Relaxed surfaces of CaPd2As2 (I4/mmm)

Miller indices refer to the conventional cell with roughly a = 4.3 Å, c = 10.2 Å. A slab's termination, or an adsorbate's site, needn't be the most stable one. Unless it was free, the lattice is the bulk crystal's, which may come from another functional.

A (103) slab (6 As, 3 Ca and 6 Pd atoms), relaxed in r2SCAN with the first 5 atoms held:
15
Lattice="4.2978 0 0 -2.1489 8.233 0 0 0 21.7028" pbc="T T F"
Pd 0 6.46 10.183
As 0 3.947 10.474
Ca 2.149 1.502 10.851
As 2.149 7.291 11.229
Pd 2.149 4.777 11.52
As 0 7.186 7.774
Pd 2.149 1.477 7.995
As 0 2.563 8.267
Ca 2.149 4.919 8.284
Pd 2.149 8.09 8.709
Pd 0 3.147 12.994
As 0 0.441 13.436
Ca 0 6.318 13.419
Pd 2.149 1.527 13.708
As 2.149 4.051 13.929

A (103) slab (6 As, 3 Ca and 6 Pd atoms), relaxed in r2SCAN with the first 8 atoms held:
15
Lattice="4.2978 0 0 -2.1489 8.233 0 0 0 21.7028" pbc="T T F"
As 0 7.186 6.524
Pd 2.149 1.477 6.745
As 0 2.563 7.017
Ca 2.149 4.919 7.034
Pd 2.149 8.09 7.459
Pd 0 6.46 8.933
As 0 3.947 9.224
Ca 2.149 1.502 9.601
As 2.149 7.26 9.981
Pd 2.149 4.625 10.345
Pd 0 3.193 11.77
As 0 0.435 12.169
Ca 0 6.331 12.174
Pd 2.149 1.546 12.448
As 2.149 4.054 12.766

A (103) slab with C added as an adsorbate (12 As, 1 C, 6 Ca and 12 Pd atoms), relaxed in r2SCAN with the first 16 atoms held:
31
Lattice="2.1489 8.233 0 -8.5957 0 0 0 0 21.7028" pbc="T T F"
As -4.298 7.186 6.524
As 0 7.186 6.524
Pd -6.447 1.477 6.745
Pd -2.149 1.477 6.745
As -4.298 2.563 7.017
As 0 2.563 7.017
Ca -6.447 4.919 7.034
Ca -2.149 4.919 7.034
Pd -6.447 8.09 7.459
Pd -2.149 8.09 7.459
Pd -4.298 6.46 8.933
Pd 0 6.46 8.933
As -4.298 3.947 9.224
As 0 3.947 9.224
Ca -6.447 1.502 9.601
Ca -2.149 1.502 9.601
As -6.457 7.237 9.981
As -2.139 7.32 10
Pd -2.113 4.736 10.23
Pd -6.523 4.603 10.563
Pd 0.003 2.815 11.656
C -6.571 3.101 12.036
Ca -4.162 6.199 12.092
Ca -0.111 6.191 12.161
As -0.135 0.189 12.273
Pd -4.487 2.883 12.288
As -4.296 0.201 12.421
Pd -6.536 1.114 12.461
Pd -2.211 1.369 12.524
As -2.193 3.835 12.587
As -6.292 4.517 13.235

A (103) slab with C added as an adsorbate (12 As, 1 C, 6 Ca and 12 Pd atoms), relaxed in r2SCAN with the first 16 atoms held:
31
Lattice="2.1489 8.233 0 -8.5957 0 0 0 0 21.7028" pbc="T T F"
As -4.298 7.186 6.524
As 0 7.186 6.524
Pd -6.447 1.477 6.745
Pd -2.149 1.477 6.745
As -4.298 2.563 7.017
As 0 2.563 7.017
Ca -6.447 4.919 7.034
Ca -2.149 4.919 7.034
Pd -6.447 8.09 7.459
Pd -2.149 8.09 7.459
Pd -4.298 6.46 8.933
Pd 0 6.46 8.933
As -4.298 3.947 9.224
As 0 3.947 9.224
Ca -6.447 1.502 9.601
Ca -2.149 1.502 9.601
As -2.156 7.247 9.893
As -6.437 7.334 10.037
Pd -6.373 4.776 10.299
Pd -2.171 4.432 10.427
Pd -4.38 3.11 11.666
As -4.449 0.433 11.98
Ca -4.158 6.2 12.18
Ca -0.014 6.37 12.164
As -0.029 0.372 12.312
Pd -0.255 3.181 12.304
Pd -2.268 1.347 12.449
Pd -6.554 1.557 12.467
C -1.743 4.699 12.468
As -6.555 4.02 12.663
As -2.663 3.56 13.552

A (103) slab with C added as an adsorbate (12 As, 1 C, 6 Ca and 12 Pd atoms), relaxed in r2SCAN with the first 16 atoms held:
31
Lattice="2.1489 8.233 0 -8.5957 0 0 0 0 21.7028" pbc="T T F"
As -4.298 7.186 6.524
As 0 7.186 6.524
Pd -6.447 1.477 6.745
Pd -2.149 1.477 6.745
As -4.298 2.563 7.017
As 0 2.563 7.017
Ca -6.447 4.919 7.034
Ca -2.149 4.919 7.034
Pd -6.447 8.09 7.459
Pd -2.149 8.09 7.459
Pd -4.298 6.46 8.933
Pd 0 6.46 8.933
As -4.298 3.947 9.224
As 0 3.947 9.224
Ca -6.447 1.502 9.601
Ca -2.149 1.502 9.601
As -6.461 7.281 9.918
As -2.157 7.302 10.02
Pd -2.166 4.698 10.315
Pd -6.412 4.428 10.426
Pd -4.265 3.169 11.717
Pd 0.1 3.203 11.885
As -0.03 0.467 12.031
As -4.263 0.37 12.218
Ca -4.454 6.264 12.162
Ca -0.03 6.395 12.156
Pd -6.424 1.43 12.445
C -6.987 4.648 12.44
Pd -2.137 1.567 12.468
As -2.121 4.036 12.717
As -5.949 3.631 13.528

A (103) slab (12 As, 6 Ca and 12 Pd atoms), relaxed in r2SCAN with the first 16 atoms held:
30
Lattice="2.1489 8.233 0 -8.5957 0 0 0 0 21.7028" pbc="T T F"
As -4.298 7.186 6.524
As 0 7.186 6.524
Pd -6.447 1.477 6.745
Pd -2.149 1.477 6.745
As -4.298 2.563 7.017
As 0 2.563 7.017
Ca -6.447 4.919 7.034
Ca -2.149 4.919 7.034
Pd -6.447 8.09 7.459
Pd -2.149 8.09 7.459
Pd -4.298 6.46 8.933
Pd 0 6.46 8.933
As -4.298 3.947 9.224
As 0 3.947 9.224
Ca -6.447 1.502 9.601
Ca -2.149 1.502 9.601
As -6.445 7.261 10.001
As -2.149 7.273 9.979
Pd -6.452 4.641 10.339
Pd -2.146 4.627 10.352
Pd 0.002 3.252 11.728
Pd -4.295 3.146 11.789
As 0.004 0.304 12.249
As -4.295 0.496 12.154
Ca -4.284 6.323 12.179
Ca -0.011 6.32 12.175
Pd -6.505 1.537 12.424
Pd -2.082 1.538 12.428
As -6.423 4.041 12.757
As -2.168 4.048 12.78

A (103) slab with CH3 added as an adsorbate (12 As, 1 C, 6 Ca, 3 H and 12 Pd atoms), relaxed in r2SCAN with the first 16 atoms held:
34
Lattice="2.1489 8.233 0 -8.5957 0 0 0 0 21.7028" pbc="T T F"
As -4.298 7.186 6.524
As 0 7.186 6.524
Pd -6.447 1.477 6.745
Pd -2.149 1.477 6.745
As -4.298 2.563 7.017
As 0 2.563 7.017
Ca -6.447 4.919 7.034
Ca -2.149 4.919 7.034
Pd -6.447 8.09 7.459
Pd -2.149 8.09 7.459
Pd -4.298 6.46 8.933
Pd 0 6.46 8.933
As -4.298 3.947 9.224
As 0 3.947 9.224
Ca -6.447 1.502 9.601
Ca -2.149 1.502 9.601
As -6.433 7.263 9.948
As -2.144 7.322 10.002
Pd -6.517 4.737 10.337
Pd -2.074 4.682 10.361
Pd 0.045 3.068 11.584
Ca -4.199 6.143 12.103
Ca -0.048 6.206 12.133
As -8.531 0.009 12.296
As -4.224 0.315 12.443
Pd -6.516 1.3 12.487
Pd -1.934 1.315 12.486
Pd -4.2 2.776 12.612
As -6.339 3.798 12.655
As -2.09 3.866 12.74
C -6.941 4.537 14.424
H -6.772 5.618 14.469
H 0.6 4.304 14.574
H -6.351 4.066 15.208

A (103) slab (12 As, 6 Ca and 12 Pd atoms), relaxed in r2SCAN with the first 16 atoms held:
30
Lattice="2.1489 8.233 0 -8.5957 0 0 0 0 21.7028" pbc="T T F"
As -4.298 7.186 6.524
As 0 7.186 6.524
Pd -6.447 1.477 6.745
Pd -2.149 1.477 6.745
As -4.298 2.563 7.017
As 0 2.563 7.017
Ca -6.447 4.919 7.034
Ca -2.149 4.919 7.034
Pd -6.447 8.09 7.459
Pd -2.149 8.09 7.459
Pd -4.298 6.46 8.933
Pd 0 6.46 8.933
As -4.298 3.947 9.224
As 0 3.947 9.224
Ca -6.447 1.502 9.601
Ca -2.149 1.502 9.601
As -6.441 7.232 10.017
As -2.154 7.3 10.009
Pd -6.492 4.683 10.292
Pd -2.095 4.732 10.318
Pd -0.006 3.104 11.602
Pd -4.297 2.859 12.206
Ca -4.285 6.167 12.162
Ca -0.009 6.155 12.168
As -4.301 0.381 12.302
As 0.002 0.042 12.359
Pd -2.016 1.347 12.463
Pd -6.583 1.356 12.468
As -6.424 3.875 12.672
As -2.173 3.883 12.68

A (103) slab (12 As, 6 Ca and 12 Pd atoms), relaxed in HSE06+D4 with the first 16 atoms held:
30
Lattice="2.1489 8.233 0 -8.5957 0 0 0 0 21.7028" pbc="T T F"
As -4.298 7.186 6.524
As 0 7.186 6.524
Pd -6.447 1.477 6.745
Pd -2.149 1.477 6.745
As -4.298 2.563 7.017
As 0 2.563 7.017
Ca -6.447 4.919 7.034
Ca -2.149 4.919 7.034
Pd -6.447 8.09 7.459
Pd -2.149 8.09 7.459
Pd -4.298 6.46 8.933
Pd 0 6.46 8.933
As -4.298 3.947 9.224
As 0 3.947 9.224
Ca -6.447 1.502 9.601
Ca -2.149 1.502 9.601
As -6.445 7.221 9.935
As -2.147 7.221 9.935
Pd -6.444 4.607 10.305
Pd -2.146 4.607 10.305
Pd -4.296 3.13 11.716
Pd 0.002 3.13 11.716
As -4.295 0.43 12.024
As 0.003 0.43 12.024
Ca -4.297 6.263 12.124
Ca 0.001 6.263 12.124
Pd -6.443 1.494 12.42
Pd -2.145 1.494 12.42
As -6.446 3.996 12.703
As -2.148 3.996 12.703

A (103) slab with C added as an adsorbate (12 As, 1 C, 6 Ca and 12 Pd atoms), relaxed in HSE06+D4 with the first 16 atoms held:
31
Lattice="2.1489 8.233 0 -8.5957 0 0 0 0 21.7028" pbc="T T F"
As -4.298 7.186 6.524
As 0 7.186 6.524
Pd -6.447 1.477 6.745
Pd -2.149 1.477 6.745
As -4.298 2.563 7.017
As 0 2.563 7.017
Ca -6.447 4.919 7.034
Ca -2.149 4.919 7.034
Pd -6.447 8.09 7.459
Pd -2.149 8.09 7.459
Pd -4.298 6.46 8.933
Pd 0 6.46 8.933
As -4.298 3.947 9.224
As 0 3.947 9.224
Ca -6.447 1.502 9.601
Ca -2.149 1.502 9.601
As -6.465 7.269 9.907
As -2.154 7.279 9.963
Pd -2.154 4.688 10.266
Pd -6.411 4.364 10.45
Pd -4.266 3.081 11.671
Pd 0.064 3.166 11.827
As -0.046 0.456 11.912
As -4.281 0.42 12.031
Ca -4.419 6.245 12.086
Ca -0.063 6.364 12.093
Pd -6.468 1.389 12.422
C -7.054 4.618 12.41
Pd -2.134 1.514 12.46
As -2.148 3.984 12.63
As -5.984 3.61 13.443

A (103) slab with CH3 added as an adsorbate (12 As, 1 C, 6 Ca, 3 H and 12 Pd atoms), relaxed in HSE06+D4 with the first 16 atoms held:
34
Lattice="2.1489 8.233 0 -8.5957 0 0 0 0 21.7028" pbc="T T F"
As -4.298 7.186 6.524
As 0 7.186 6.524
Pd -6.447 1.477 6.745
Pd -2.149 1.477 6.745
As -4.298 2.563 7.017
As 0 2.563 7.017
Ca -6.447 4.919 7.034
Ca -2.149 4.919 7.034
Pd -6.447 8.09 7.459
Pd -2.149 8.09 7.459
Pd -4.298 6.46 8.933
Pd 0 6.46 8.933
As -4.298 3.947 9.224
As 0 3.947 9.224
Ca -6.447 1.502 9.601
Ca -2.149 1.502 9.601
As -6.435 7.2 9.876
As -2.139 7.3 10.023
Pd -6.526 4.689 10.32
Pd -2.05 4.623 10.39
Pd 0.059 2.968 11.528
As -8.509 0.001 12.132
Ca -4.174 6.07 12.144
Ca -0.018 6.125 12.081
As -4.207 0.24 12.371
Pd -6.487 1.239 12.446
Pd -1.929 1.219 12.456
Pd -4.179 2.683 12.58
As -6.297 3.717 12.58
As -2.073 3.745 12.712
C -6.917 4.48 14.318
H 0.596 4.359 14.411
H -6.645 5.538 14.39
H -6.438 3.943 15.134
